Relaxed structures from a DFT study of the 180° domain wall on (11-20) in wurtzite Zn0.917Be0.083O

They can include metastable forms and reference structures, such as a clean host or a free molecule. Learned potentials proposed many of the starting structures, and made any amorphous part.

The alloy with the wall at one place (Be10O120Zn110), relaxed in r2SCAN+rVV10:
240
Lattice="10.2614 0 -0.0006 0 11.0021 0.0156 -0.0034 2.7842 23.9735" pbc="T T T"
O 7.772 8.415 0.624
O 7.859 3.065 0.849
O 5.318 4.91 0.763
Zn 7.359 4.924 0.784
Zn 7.358 10.309 0.812
O 5.338 10.383 0.84
O 2.735 2.99 0.881
Zn 4.777 3.054 0.851
O 0.148 4.83 0.91
Zn 2.176 4.826 0.852
O 2.682 8.507 0.853
Zn 4.733 8.55 0.855
Zn 9.787 8.576 0.894
Zn 2.115 10.337 0.902
Zn 9.876 2.965 0.961
O 0.072 10.439 1.037
Zn 2.063 2.047 2.438
Zn 7.325 2.037 2.412
O 5.363 2.118 2.446
O 2.75 5.801 2.421
Zn 4.721 5.795 2.411
O 7.865 5.785 2.44
Zn 7.311 7.65 2.373
O 8.118 11.231 2.388
Be 9.782 11.18 2.424
O 0.09 1.778 2.473
Zn 9.821 5.838 2.466
Zn 2.049 7.621 2.458
O 5.349 7.65 2.479
O 2.777 11.248 2.472
Zn 4.717 11.272 2.466
O 0.069 7.74 2.591
O 10.255 10.233 3.796
Be 9.782 8.57 3.933
Zn 9.82 2.946 3.999
O 2.733 3.001 4.008
O 7.859 2.989 4.044
O 0.172 4.805 4.008
Zn 7.239 4.839 4.024
Zn 2.141 4.853 4.022
O 8.11 8.512 3.974
O 2.767 8.564 3.995
Zn 1.973 10.343 3.984
Zn 7.388 10.347 3.972
O 5.431 10.374 4.036
Zn 4.699 3.011 4.063
O 5.272 4.899 4.09
Zn 4.703 8.558 4.096
O 0.123 7.796 5.324
Zn 9.818 5.884 5.53
Zn 9.829 11.198 5.498
O 0.168 2.057 5.625
Zn 2.136 2.085 5.63
O 2.728 5.838 5.591
O 7.849 5.813 5.61
Zn 2.098 7.685 5.589
Zn 7.257 7.683 5.561
O 2.744 11.237 5.553
O 7.865 11.246 5.644
O 5.281 2.084 5.702
Zn 7.251 2.096 5.676
Zn 4.691 5.881 5.701
Zn 4.712 11.191 5.666
O 5.286 7.758 5.81
O 0.205 4.944 7.132
O 3.006 8.504 7.142
Zn 9.834 8.521 7.087
O 0.251 10.35 7.127
O 2.729 3.052 7.207
Zn 9.821 3.09 7.174
Zn 2.168 4.917 7.213
Zn 7.195 4.932 7.226
Be 4.678 8.469 7.198
O 7.903 8.493 7.218
Zn 2.216 10.302 7.184
Zn 7.176 10.299 7.214
Zn 4.691 3.113 7.276
O 7.85 3.084 7.263
O 5.21 10.075 7.261
O 5.226 5.015 7.398
O 5.15 7.527 8.594
Be 4.67 5.852 8.737
O 0.297 7.642 8.689
Zn 2.271 7.623 8.737
Zn 9.83 11.293 8.693
Zn 2.098 2.131 8.814
O 5.31 2.095 8.829
O 0.128 2.163 8.82
O 3.007 5.811 8.753
O 7.911 5.815 8.815
Zn 9.851 5.82 8.771
Zn 7.129 7.612 8.789
Zn 4.706 11.236 8.804
O 2.744 11.296 8.772
O 7.866 11.28 8.757
Zn 7.271 2.122 8.875
O 5.217 5.08 10.122
O 0.237 4.848 10.324
Zn 7.25 4.837 10.334
Zn 2.274 4.898 10.302
Zn 4.784 8.538 10.28
Zn 9.841 8.55 10.263
O 2.762 8.574 10.348
O 0.113 10.404 10.34
O 2.793 3.052 10.36
Zn 9.747 3.073 10.416
Zn 4.804 3.17 10.378
O 7.803 8.565 10.372
Zn 2.132 10.381 10.368
O 5.325 10.398 10.45
Zn 7.354 10.448 10.437
O 7.696 2.963 10.598
Zn 0.264 5.807 12.03
O 2.295 5.797 12.037
Zn 5.286 5.789 11.983
O 7.293 5.814 12.005
O 9.926 7.631 11.984
Zn 0.111 11.392 12.028
O 2.148 11.372 12.048
Zn 2.848 2.154 12.076
Be 7.887 2.158 12.082
O 9.578 2.152 12.135
Zn 7.909 7.622 12.103
Zn 2.794 7.657 12.059
O 4.821 7.657 12.054
Zn 5.392 11.477 12.102
O 7.414 11.565 12.07
O 4.847 2.339 12.195
O 7.174 2.992 13.399
Be 5.469 3.074 13.528
Zn 0.207 3.071 13.601
O 2.141 3.084 13.608
O 4.927 4.683 13.589
Zn 2.94 4.856 13.615
Zn 7.863 4.86 13.584
O 9.827 4.903 13.586
Zn 0.173 8.555 13.617
O 2.142 8.58 13.624
Zn 5.467 8.572 13.647
Zn 2.821 10.404 13.592
O 4.794 10.417 13.64
Zn 7.931 10.418 13.614
O 9.89 10.415 13.625
O 7.439 8.497 13.799
O 4.903 2.305 14.947
Zn 2.928 2.188 15.146
Zn 7.905 2.192 15.068
O 7.431 6.054 15.142
O 9.866 2.16 15.21
O 2.183 5.815 15.15
Zn 5.47 5.809 15.157
Zn 0.205 5.863 15.159
O 4.769 7.648 15.242
Zn 2.826 7.654 15.197
Be 7.974 7.662 15.178
O 9.653 7.656 15.187
Zn 0.292 11.34 15.218
O 2.271 11.348 15.223
O 7.318 11.342 15.209
Zn 5.371 11.402 15.245
O 7.418 8.451 16.555
Zn 5.392 3.029 16.741
O 7.348 3.125 16.707
Zn 7.976 4.983 16.722
Zn 0.207 8.556 16.739
Zn 0.294 3.064 16.792
O 2.279 3.051 16.782
Zn 2.832 4.926 16.765
O 4.804 4.911 16.78
O 9.939 4.915 16.78
O 2.187 8.588 16.782
Zn 5.463 8.617 16.806
Zn 2.905 10.411 16.818
Zn 7.912 10.365 16.78
O 9.87 10.413 16.794
O 4.888 10.516 16.959
Zn 7.907 7.69 18.322
Be 5.456 11.259 18.349
O 4.898 12.873 18.334
Zn 7.906 13.113 18.311
O 9.87 2.145 18.374
Zn 0.272 5.85 18.385
O 7.345 5.822 18.364
O 2.244 5.872 18.363
Zn 5.392 5.903 18.373
Zn 2.901 7.711 18.384
O 9.864 7.68 18.378
Zn 0.268 11.309 18.394
O 2.21 11.302 18.398
O 7.117 11.292 18.353
Zn 2.923 13.106 18.385
O 4.877 7.816 18.528
O 4.978 10.333 19.755
O 2.239 3.048 19.94
Zn 5.402 3.001 19.884
O 4.795 4.867 19.924
Zn 0.27 8.618 19.95
O 7.094 8.6 19.875
Be 5.443 8.655 19.857
Zn 3.001 10.411 19.944
Zn 0.265 3.049 19.975
O 7.362 3.019 19.958
Zn 2.832 4.9 19.952
Zn 7.958 4.89 19.967
O 9.924 4.906 19.981
O 2.209 8.625 19.951
Zn 7.829 10.424 19.979
O 9.785 10.421 19.959
O 4.886 7.887 21.283
O 2.245 5.882 21.536
Zn 5.368 5.947 21.467
O 7.327 5.921 21.525
Zn 2.912 7.722 21.524
O 9.837 7.698 21.528
Zn 7.88 7.8 21.498
O 2.179 11.29 21.503
Zn 5.463 11.261 21.496
O 4.79 13.105 21.516
Zn 0.273 5.881 21.563
Zn 0.214 11.28 21.571
Zn 2.819 13.13 21.575
Zn 7.956 13.083 21.577
O 9.919 13.151 21.603
O 7.43 11.197 21.774
Zn 5.436 8.682 23.014
Zn 5.356 3.131 23.076
O 7.371 3.125 23.106
Zn 2.765 4.898 23.123
O 4.79 4.984 23.068
Zn 7.918 4.966 23.095
O 2.156 8.559 23.106
O 7.46 8.853 23.123
Zn 2.738 10.387 23.121
Be 8.011 10.412 23.139
O 4.723 10.454 23.096
Zn 0.152 3.1 23.212
O 2.186 3.063 23.151
O 9.945 4.958 23.162
Zn 0.124 8.589 23.155
O 9.72 10.413 23.155

The alloy with the wall at one place (Be10O120Zn110), relaxed in r2SCAN+rVV10:
240
Lattice="10.2614 0 0 0 11.0021 0 -0.0047 2.8181 23.9695" pbc="T T T"
O 7.771 8.412 0.625
O 7.856 3.063 0.85
Zn 2.173 4.826 0.85
O 5.316 4.909 0.767
Zn 7.357 4.922 0.787
Zn 7.356 10.306 0.812
O 5.337 10.382 0.842
O 2.733 2.99 0.881
Zn 4.773 3.053 0.856
O 0.145 4.829 0.908
O 2.68 8.509 0.854
Zn 4.731 8.549 0.86
Zn 9.786 8.575 0.894
Zn 2.112 10.338 0.902
Zn 9.873 2.963 0.96
O 0.07 10.438 1.034
Zn 2.062 2.047 2.438
Zn 7.322 2.035 2.412
O 2.75 5.802 2.416
Zn 4.721 5.794 2.416
O 7.861 5.782 2.445
Zn 7.308 7.647 2.373
O 8.117 11.23 2.37
Be 9.781 11.179 2.406
O 0.088 1.776 2.469
O 5.36 2.118 2.453
Zn 9.817 5.838 2.464
Zn 2.048 7.622 2.459
O 5.347 7.649 2.484
O 2.775 11.249 2.456
Zn 4.715 11.271 2.452
O 0.068 7.739 2.589
O 10.254 10.231 3.793
Be 9.782 8.568 3.932
Zn 9.817 2.946 3.995
O 2.733 3.003 4.005
O 7.856 2.987 4.044
O 0.17 4.805 4.005
Zn 7.236 4.837 4.03
Zn 2.139 4.855 4.015
O 8.109 8.509 3.975
O 2.767 8.565 3.995
Zn 1.972 10.343 3.984
Zn 7.387 10.343 3.968
O 5.429 10.373 4.038
Zn 4.699 3.01 4.073
O 5.269 4.899 4.097
Zn 4.703 8.555 4.105
O 0.12 7.794 5.319
Zn 9.808 5.884 5.523
Zn 9.832 11.202 5.492
O 0.173 2.058 5.616
Zn 2.139 2.09 5.627
O 2.726 5.842 5.581
O 7.841 5.805 5.62
Zn 2.095 7.686 5.588
Zn 7.257 7.675 5.559
O 2.742 11.241 5.551
O 7.869 11.245 5.636
O 5.275 2.087 5.719
Zn 7.244 2.091 5.672
Zn 4.688 5.88 5.71
Zn 4.707 11.193 5.663
O 5.29 7.756 5.819
O 0.188 4.934 7.125
O 3.018 8.524 7.126
Zn 9.838 8.517 7.09
O 0.248 10.345 7.122
O 2.748 3.063 7.201
Zn 9.81 3.082 7.17
Zn 2.142 4.912 7.193
Be 4.683 8.472 7.21
O 7.906 8.487 7.218
Zn 2.211 10.31 7.189
Zn 7.188 10.292 7.203
Zn 4.71 3.125 7.307
O 7.842 3.083 7.255
Zn 7.19 4.931 7.252
O 5.223 10.075 7.258
O 5.224 5.029 7.417
O 5.116 7.532 8.617
O 2.972 5.832 8.692
Be 4.64 5.878 8.714
Zn 9.872 5.857 8.738
O 0.326 7.641 8.655
Zn 2.346 7.651 8.724
Zn 9.838 11.274 8.683
O 0.121 2.124 8.771
Zn 2.137 2.106 8.767
O 7.885 5.81 8.826
Zn 7.162 7.585 8.767
O 2.756 11.296 8.758
Zn 4.783 11.269 8.757
O 7.817 11.27 8.752
O 5.313 2.121 8.862
Zn 7.345 2.123 8.874
O 4.894 5.04 10.196
Zn 2.847 4.877 10.38
O 9.966 4.885 10.422
Zn 5.218 8.531 10.381
Zn 0.253 8.577 10.384
O 2.28 8.571 10.44
O 9.889 10.392 10.432
Zn 0.139 3.016 10.509
O 2.19 3.069 10.466
Zn 5.392 3.172 10.524
Zn 7.949 4.805 10.498
O 7.244 8.586 10.471
Zn 2.775 10.43 10.5
O 4.804 10.427 10.534
Zn 7.857 10.421 10.516
O 7.408 2.941 10.668
Zn 2.884 2.187 12.047
Zn 0.301 5.806 12.015
O 2.276 5.778 12.006
Zn 5.372 5.773 11.955
O 7.32 5.82 12.01
O 9.901 7.644 11.968
Zn 7.932 7.656 12.05
Zn 0.16 11.389 12.014
O 2.14 11.386 12.05
Be 7.883 2.164 12.051
O 9.57 2.169 12.064
Zn 2.82 7.647 12.057
O 4.782 7.631 12.07
Zn 5.431 11.44 12.083
O 7.401 11.548 12.068
O 4.831 2.325 12.207
O 7.174 2.991 13.41
Zn 0.194 3.065 13.579
O 2.136 3.081 13.604
Be 5.464 3.072 13.552
O 4.929 4.683 13.582
Zn 2.939 4.854 13.609
Zn 7.873 4.864 13.609
O 9.837 4.907 13.586
Zn 0.165 8.556 13.62
O 2.135 8.577 13.623
Zn 2.819 10.402 13.607
O 4.793 10.409 13.645
Zn 7.939 10.411 13.628
O 9.898 10.426 13.623
Zn 5.473 8.563 13.655
O 7.442 8.489 13.791
O 4.898 2.304 14.955
Zn 2.919 2.192 15.142
Zn 7.903 2.19 15.072
O 2.188 5.816 15.142
O 9.865 2.163 15.196
Zn 5.464 5.804 15.154
Zn 0.209 5.861 15.159
O 7.425 6.054 15.152
O 4.767 7.645 15.247
Zn 2.824 7.658 15.196
Be 7.972 7.66 15.174
O 9.652 7.654 15.187
Zn 0.291 11.341 15.221
O 2.27 11.348 15.229
O 7.316 11.34 15.212
Zn 5.368 11.398 15.245
O 7.417 8.451 16.554
Zn 5.39 3.027 16.748
O 7.347 3.123 16.711
Zn 7.974 4.982 16.729
Zn 0.204 8.557 16.739
Zn 0.291 3.063 16.783
O 2.275 3.052 16.782
Zn 2.829 4.926 16.761
O 4.801 4.909 16.781
O 9.938 4.915 16.781
O 2.184 8.588 16.783
Zn 5.462 8.616 16.808
Zn 2.905 10.409 16.823
Zn 7.909 10.364 16.785
O 9.867 10.413 16.795
O 4.887 10.515 16.962
Zn 7.904 7.69 18.322
O 4.895 12.872 18.322
Zn 7.905 13.112 18.299
Zn 0.27 5.849 18.385
O 7.342 5.822 18.368
O 2.242 5.871 18.36
Zn 5.388 5.901 18.375
Zn 2.899 7.711 18.385
O 9.861 7.68 18.378
Zn 0.266 11.309 18.395
O 2.208 11.302 18.401
Be 5.454 11.258 18.352
O 7.115 11.291 18.356
Zn 2.919 13.107 18.368
O 9.869 13.147 18.368
O 4.875 7.815 18.53
O 4.976 10.332 19.758
O 2.237 3.048 19.94
Zn 5.4 3.001 19.887
O 4.793 4.867 19.925
Zn 0.268 8.617 19.949
O 7.092 8.599 19.876
Be 5.441 8.654 19.859
Zn 2.999 10.41 19.946
Zn 0.263 3.048 19.972
O 7.36 3.018 19.96
Zn 2.829 4.9 19.95
Zn 7.955 4.89 19.969
O 9.921 4.905 19.981
O 2.207 8.625 19.951
Zn 7.827 10.422 19.982
O 9.783 10.42 19.959
O 4.884 7.886 21.286
O 2.243 5.881 21.535
Zn 5.365 5.945 21.469
O 7.324 5.92 21.527
Zn 2.91 7.721 21.524
O 9.835 7.697 21.527
Zn 7.877 7.799 21.5
O 2.177 11.289 21.504
Zn 5.46 11.259 21.499
O 4.788 13.104 21.519
Zn 0.271 5.88 21.562
Zn 0.213 11.279 21.572
Zn 2.816 13.13 21.574
Zn 7.954 13.081 21.578
O 9.916 13.15 21.6
O 7.427 11.195 21.776
Zn 5.433 8.679 23.017
Zn 5.353 3.129 23.079
O 7.369 3.123 23.106
Zn 2.763 4.898 23.123
O 4.789 4.984 23.072
Zn 7.915 4.964 23.096
O 2.153 8.559 23.104
O 7.458 8.851 23.125
Zn 2.737 10.387 23.123
Be 8.009 10.41 23.14
O 4.721 10.453 23.1
Zn 0.15 3.1 23.209
O 2.184 3.063 23.15
O 9.941 4.957 23.16
Zn 0.121 8.588 23.153
O 9.717 10.412 23.155

The alloy with the wall at one place (Be10O120Zn110), relaxed in r2SCAN+rVV10:
240
Lattice="10.2614 0 0 0 11.0021 0 -0.0047 2.8181 23.9695" pbc="T T T"
O 7.777 8.414 0.63
O 5.32 4.91 0.769
Zn 7.362 4.924 0.791
Zn 7.36 10.308 0.822
O 5.34 10.383 0.845
O 2.737 2.99 0.884
Zn 4.778 3.054 0.855
O 7.862 3.065 0.856
O 0.15 4.831 0.913
Zn 2.177 4.826 0.859
O 2.684 8.507 0.858
Zn 4.735 8.55 0.861
Zn 9.791 8.578 0.898
Zn 2.116 10.337 0.908
Zn 9.879 2.966 0.963
O 0.073 10.442 1.041
Zn 2.065 2.048 2.443
Zn 7.326 2.04 2.421
O 2.751 5.803 2.426
Zn 4.722 5.797 2.415
O 7.866 5.787 2.446
Zn 7.312 7.653 2.381
O 8.119 11.234 2.38
Be 9.783 11.183 2.413
O 0.091 1.78 2.474
O 5.364 2.12 2.451
Zn 9.822 5.843 2.467
Zn 2.051 7.623 2.465
O 5.351 7.651 2.485
O 2.778 11.25 2.462
Zn 4.718 11.273 2.454
O 0.071 7.744 2.596
O 10.255 10.239 3.802
Be 9.783 8.577 3.938
O 2.734 3.004 4.011
Zn 9.819 2.953 3.997
O 0.172 4.811 4.009
Zn 7.239 4.844 4.031
Zn 2.141 4.857 4.03
O 8.111 8.518 3.981
O 2.768 8.567 4.002
Zn 1.974 10.346 3.991
O 5.432 10.377 4.04
Zn 7.389 10.353 3.983
Zn 4.7 3.013 4.068
O 7.858 2.994 4.053
O 5.272 4.901 4.093
Zn 4.704 8.561 4.101
O 0.123 7.806 5.328
Zn 9.818 5.894 5.527
Zn 9.827 11.207 5.503
O 0.168 2.064 5.62
Zn 2.136 2.089 5.634
O 2.724 5.843 5.599
O 7.849 5.822 5.616
Zn 2.099 7.691 5.598
Zn 7.256 7.692 5.57
O 2.743 11.24 5.561
O 5.279 2.086 5.706
Zn 7.249 2.104 5.687
Zn 4.687 5.885 5.701
Zn 4.711 11.192 5.669
O 7.864 11.254 5.656
O 5.285 7.76 5.816
O 0.206 4.953 7.127
Zn 9.831 8.532 7.089
O 0.244 10.361 7.135
O 2.732 3.057 7.208
Zn 9.813 3.1 7.163
Zn 2.17 4.922 7.228
Zn 7.19 4.945 7.233
O 3.006 8.51 7.152
Be 4.679 8.47 7.207
O 7.899 8.507 7.227
Zn 2.209 10.307 7.194
Zn 7.18 10.318 7.237
Zn 4.693 3.112 7.285
O 7.841 3.094 7.278
O 5.213 10.077 7.263
O 5.22 5.016 7.396
O 5.146 7.523 8.602
Be 4.665 5.847 8.731
Zn 9.84 5.841 8.749
Zn 2.276 7.623 8.742
O 0.301 7.659 8.687
Zn 9.837 11.306 8.704
Zn 2.087 2.141 8.808
O 5.309 2.088 8.835
O 0.118 2.183 8.8
O 3.002 5.804 8.775
O 7.901 5.825 8.823
Zn 7.123 7.628 8.794
Zn 4.679 11.234 8.791
O 2.719 11.297 8.788
O 7.871 11.295 8.784
Zn 7.267 2.14 8.896
O 5.24 5.052 10.111
O 0.237 4.879 10.32
Zn 2.212 4.919 10.348
Zn 4.732 8.505 10.322
Zn 9.828 8.562 10.274
O 2.809 3.068 10.366
Zn 4.758 3.128 10.412
Zn 9.704 3.081 10.415
Zn 7.192 4.855 10.356
O 2.766 8.56 10.381
O 7.854 8.604 10.37
O 0.135 10.429 10.374
Zn 2.106 10.391 10.417
O 5.321 10.374 10.425
Zn 7.276 10.481 10.459
O 7.721 2.966 10.656
Zn 2.179 2.124 11.919
O 0.189 2.171 11.936
Zn 4.844 5.79 11.891
O 7.825 5.804 11.913
Zn 9.845 5.802 11.892
O 0.134 7.642 11.895
Zn 9.726 11.414 11.915
Be 7.121 2.193 12.029
O 2.829 5.813 11.964
Zn 2.158 7.612 11.955
O 5.358 7.648 11.966
Zn 7.387 7.665 12.01
O 2.817 11.324 11.956
Zn 4.831 11.419 12.002
O 7.671 11.607 12.043
O 5.427 2.281 12.071
O 7.233 3.035 13.495
Zn 0.245 3.111 13.64
O 2.23 3.071 13.614
Be 5.545 3.091 13.56
O 5.002 4.67 13.553
Zn 2.945 4.832 13.639
Zn 7.844 4.885 13.633
O 9.856 4.902 13.613
Zn 0.077 8.573 13.616
Zn 2.808 10.353 13.636
O 9.848 10.433 13.591
O 2.111 8.57 13.653
Zn 5.417 8.558 13.696
O 4.835 10.391 13.692
Zn 7.834 10.403 13.654
O 7.454 8.484 13.81
O 4.934 2.303 14.924
Zn 2.963 2.16 15.133
Zn 7.952 2.183 15.105
Zn 5.465 5.783 15.146
O 9.903 2.154 15.199
O 2.203 5.798 15.157
Zn 0.23 5.871 15.159
O 7.425 6.061 15.162
Zn 2.815 7.644 15.193
Be 7.974 7.659 15.182
O 9.652 7.65 15.195
Zn 0.289 11.32 15.179
O 2.268 11.334 15.225
O 4.76 7.617 15.263
Zn 5.387 11.405 15.261
O 7.332 11.353 15.25
O 7.42 8.449 16.564
Zn 5.411 3.016 16.738
O 7.365 3.123 16.729
Zn 7.993 4.98 16.733
Zn 0.221 8.553 16.742
O 2.303 3.029 16.775
Zn 0.321 3.057 16.793
Zn 2.845 4.906 16.774
O 4.817 4.894 16.78
O 9.956 4.908 16.779
O 2.197 8.577 16.791
Zn 5.466 8.609 16.815
Zn 2.91 10.401 16.823
Zn 7.928 10.354 16.805
O 9.886 10.41 16.782
O 4.893 10.509 16.969
Zn 7.914 7.686 18.329
O 4.911 12.867 18.319
Zn 7.918 13.106 18.312
Zn 0.28 5.843 18.386
O 7.354 5.819 18.371
O 2.253 5.86 18.365
Zn 5.401 5.892 18.372
Zn 2.91 7.7 18.391
O 9.871 7.675 18.379
Zn 0.278 11.303 18.387
O 2.22 11.293 18.403
Be 5.464 11.251 18.357
O 7.126 11.286 18.367
Zn 2.935 13.097 18.372
O 9.883 13.142 18.371
O 4.886 7.806 18.536
O 4.984 10.327 19.762
O 2.248 3.041 19.941
Zn 5.41 2.996 19.886
O 4.804 4.862 19.925
Be 5.449 8.648 19.864
O 7.101 8.595 19.882
Zn 3.006 10.403 19.949
Zn 0.274 3.043 19.976
O 7.37 3.015 19.969
Zn 2.84 4.893 19.957
Zn 7.966 4.887 19.974
O 9.932 4.901 19.984
Zn 0.277 8.613 19.951
O 2.216 8.617 19.955
Zn 7.838 10.417 19.992
O 9.794 10.418 19.957
O 4.892 7.882 21.29
O 2.251 5.877 21.539
Zn 5.373 5.942 21.47
O 7.333 5.917 21.531
Zn 2.918 7.717 21.531
O 9.843 7.695 21.531
Zn 7.886 7.795 21.507
O 2.184 11.285 21.507
Zn 5.467 11.257 21.502
O 4.796 13.102 21.52
Zn 0.278 5.878 21.565
Zn 0.22 11.276 21.572
Zn 2.824 13.125 21.579
Zn 7.963 13.08 21.588
O 9.925 13.148 21.605
O 7.435 11.194 21.782
Zn 5.44 8.68 23.019
Zn 5.36 3.128 23.08
O 7.376 3.122 23.114
Zn 2.769 4.894 23.128
O 4.794 4.982 23.072
Zn 7.921 4.963 23.102
O 2.161 8.556 23.11
O 7.465 8.851 23.129
Zn 2.742 10.385 23.127
Be 8.016 10.41 23.146
O 4.727 10.452 23.102
Zn 0.157 3.099 23.214
O 2.191 3.059 23.154
O 9.948 4.957 23.165
Zn 0.129 8.589 23.157
O 9.725 10.413 23.159

The alloy with the wall at one place (Be10O120Zn110), relaxed in r2SCAN+rVV10:
240
Lattice="10.2614 0 0 0 11.0021 0 -0.0047 2.8181 23.9695" pbc="T T T"
O 7.777 8.413 0.631
O 5.321 4.909 0.768
Zn 7.362 4.923 0.791
Zn 7.361 10.306 0.821
O 5.341 10.38 0.846
O 2.738 2.99 0.884
Zn 4.779 3.054 0.859
O 7.862 3.064 0.855
O 0.152 4.829 0.915
Zn 2.18 4.826 0.855
O 2.684 8.507 0.854
Zn 4.736 8.548 0.862
Zn 9.792 8.576 0.901
Zn 2.119 10.337 0.902
Zn 9.879 2.965 0.964
O 0.075 10.439 1.039
Zn 2.067 2.046 2.44
Zn 7.328 2.037 2.418
O 2.754 5.8 2.424
Zn 4.726 5.793 2.418
O 7.868 5.783 2.448
Zn 7.314 7.649 2.381
O 8.121 11.23 2.38
Be 9.785 11.179 2.412
O 0.093 1.777 2.472
O 5.366 2.116 2.453
Zn 9.823 5.839 2.47
Zn 2.053 7.619 2.46
O 5.353 7.647 2.484
O 2.78 11.247 2.457
Zn 4.72 11.27 2.456
O 0.073 7.74 2.597
O 10.257 10.233 3.8
Be 9.785 8.571 3.94
Zn 9.822 2.946 3.996
O 2.739 2.999 4.008
O 0.177 4.805 4.009
Zn 7.243 4.839 4.033
Zn 2.146 4.851 4.025
O 8.113 8.511 3.983
O 2.771 8.563 3.997
Zn 1.975 10.341 3.986
Zn 7.392 10.346 3.981
O 5.435 10.371 4.04
Zn 4.705 3.008 4.074
O 7.861 2.989 4.051
O 5.276 4.896 4.096
Zn 4.707 8.555 4.102
O 0.125 7.798 5.33
Zn 9.822 5.886 5.528
Zn 9.832 11.197 5.505
O 0.174 2.055 5.616
Zn 2.142 2.082 5.63
O 2.731 5.838 5.592
O 7.853 5.812 5.62
Zn 2.102 7.683 5.59
Zn 7.26 7.683 5.572
O 2.747 11.233 5.554
O 5.284 2.08 5.714
Zn 7.253 2.095 5.684
Zn 4.694 5.875 5.71
Zn 4.715 11.187 5.67
O 7.869 11.245 5.653
O 5.289 7.752 5.815
O 0.211 4.945 7.127
O 3.008 8.502 7.144
Zn 9.835 8.52 7.096
O 0.248 10.348 7.136
O 2.74 3.053 7.199
Zn 9.823 3.09 7.16
Zn 2.176 4.916 7.217
Zn 7.196 4.934 7.238
Be 4.682 8.461 7.204
O 7.903 8.494 7.232
Zn 2.213 10.298 7.186
Zn 7.184 10.305 7.229
Zn 4.7 3.103 7.299
O 7.851 3.084 7.272
O 5.217 10.069 7.261
O 5.228 5.007 7.406
O 5.149 7.518 8.598
Be 4.672 5.839 8.742
Zn 9.834 5.828 8.749
O 0.292 7.649 8.704
Zn 2.268 7.618 8.732
Zn 9.842 11.289 8.711
Zn 2.106 2.137 8.804
O 0.136 2.163 8.79
O 3.009 5.803 8.762
O 7.897 5.815 8.832
Zn 7.125 7.619 8.802
Zn 4.69 11.228 8.791
O 2.731 11.294 8.772
O 7.875 11.277 8.78
O 5.319 2.083 8.852
Zn 7.279 2.127 8.887
O 5.243 5.053 10.14
O 2.837 3.066 10.347
O 0.227 4.869 10.32
Zn 2.201 4.903 10.306
Zn 4.719 8.504 10.301
Zn 9.811 8.55 10.289
Zn 4.793 3.114 10.446
Zn 9.73 3.057 10.399
Zn 7.197 4.857 10.375
O 2.755 8.57 10.356
O 7.838 8.572 10.398
O 0.135 10.416 10.381
Zn 2.109 10.406 10.399
O 5.313 10.378 10.437
Zn 7.269 10.456 10.445
O 7.745 2.957 10.629
O 0.267 2.139 11.929
Zn 4.732 5.745 11.935
O 2.773 5.821 11.931
O 7.879 5.794 11.946
Zn 9.84 5.8 11.914
Zn 2.111 7.644 11.943
O 0.141 7.665 11.944
Zn 2.205 2.182 11.956
O 5.32 7.609 11.951
Zn 7.282 7.644 12.049
O 2.825 11.345 11.95
Zn 9.725 11.368 11.963
Zn 4.793 11.455 12.014
O 7.738 11.576 12.024
Be 7.198 2.207 12.059
O 5.493 2.322 12.16
O 7.843 2.98 13.354
O 3.091 3.111 13.42
Be 4.79 3.118 13.509
Zn 9.845 3.07 13.463
O 5.287 4.699 13.53
Zn 2.246 4.847 13.513
Zn 7.314 4.837 13.534
O 0.224 4.873 13.492
O 2.706 8.572 13.53
Zn 4.734 8.591 13.516
O 0.13 10.409 13.528
Zn 2.171 10.409 13.503
Zn 9.807 8.576 13.551
O 5.277 10.425 13.595
Zn 7.299 10.379 13.55
O 7.776 8.498 13.738
O 4.948 2.3 14.988
Zn 2.917 2.177 15.13
Zn 7.892 2.163 15.143
O 7.426 6.049 15.12
O 9.924 2.185 15.187
Zn 0.177 5.841 15.183
O 2.192 5.813 15.203
Zn 5.392 5.839 15.167
Zn 2.768 7.636 15.229
Be 7.985 7.631 15.19
O 7.375 11.332 15.244
Zn 0.227 11.357 15.243
O 2.273 11.364 15.21
O 9.681 7.613 15.254
O 4.759 7.657 15.256
Zn 5.37 11.42 15.279
O 7.421 8.433 16.547
O 7.358 3.129 16.738
Zn 7.952 4.995 16.711
O 2.288 3.046 16.756
Zn 5.4 3.037 16.761
Zn 0.305 3.069 16.787
Zn 2.854 4.915 16.782
O 4.819 4.915 16.799
O 9.916 4.903 16.793
Zn 0.224 8.556 16.764
O 2.192 8.607 16.794
Zn 5.467 8.62 16.786
Zn 7.915 10.336 16.802
Zn 2.914 10.425 16.793
O 9.874 10.405 16.806
O 4.895 10.519 16.967
Zn 7.91 7.69 18.326
O 4.905 12.874 18.331
Zn 7.919 13.106 18.318
Zn 0.271 5.847 18.385
O 7.35 5.823 18.369
O 2.244 5.874 18.368
Zn 5.399 5.915 18.39
Zn 2.912 7.713 18.39
O 9.866 7.678 18.395
Zn 0.282 11.308 18.404
O 2.222 11.301 18.389
Be 5.463 11.259 18.361
O 7.125 11.288 18.364
Zn 2.93 13.106 18.359
O 9.883 13.144 18.368
O 4.886 7.826 18.527
O 4.984 10.335 19.762
O 2.246 3.048 19.93
Zn 5.408 3.005 19.893
O 4.798 4.87 19.931
O 7.1 8.6 19.879
Be 5.449 8.658 19.859
Zn 3.006 10.412 19.939
Zn 0.271 3.047 19.974
O 7.368 3.019 19.97
Zn 2.834 4.902 19.957
Zn 7.965 4.891 19.97
O 9.93 4.904 19.985
Zn 0.278 8.617 19.962
O 2.216 8.626 19.954
Zn 7.837 10.422 19.991
O 9.793 10.421 19.965
O 4.892 7.887 21.286
O 2.249 5.883 21.541
Zn 5.373 5.947 21.476
O 7.332 5.919 21.529
Zn 2.918 7.723 21.528
O 9.841 7.696 21.537
Zn 7.884 7.799 21.504
O 2.185 11.291 21.5
Zn 5.467 11.262 21.503
O 4.794 13.106 21.523
Zn 0.277 5.88 21.567
Zn 0.221 11.28 21.578
Zn 2.823 13.132 21.571
Zn 7.962 13.082 21.589
O 9.925 13.151 21.603
O 7.435 11.197 21.783
Zn 5.44 8.681 23.019
O 2.19 3.062 23.15
Zn 5.36 3.13 23.084
O 7.376 3.124 23.115
Zn 2.77 4.897 23.128
O 4.795 4.984 23.075
Zn 7.921 4.965 23.1
O 2.16 8.56 23.109
O 7.464 8.852 23.129
Zn 2.743 10.389 23.12
Be 8.015 10.411 23.146
O 4.727 10.453 23.101
Zn 0.156 3.1 23.215
O 9.947 4.957 23.165
Zn 0.128 8.59 23.161
O 9.724 10.414 23.161
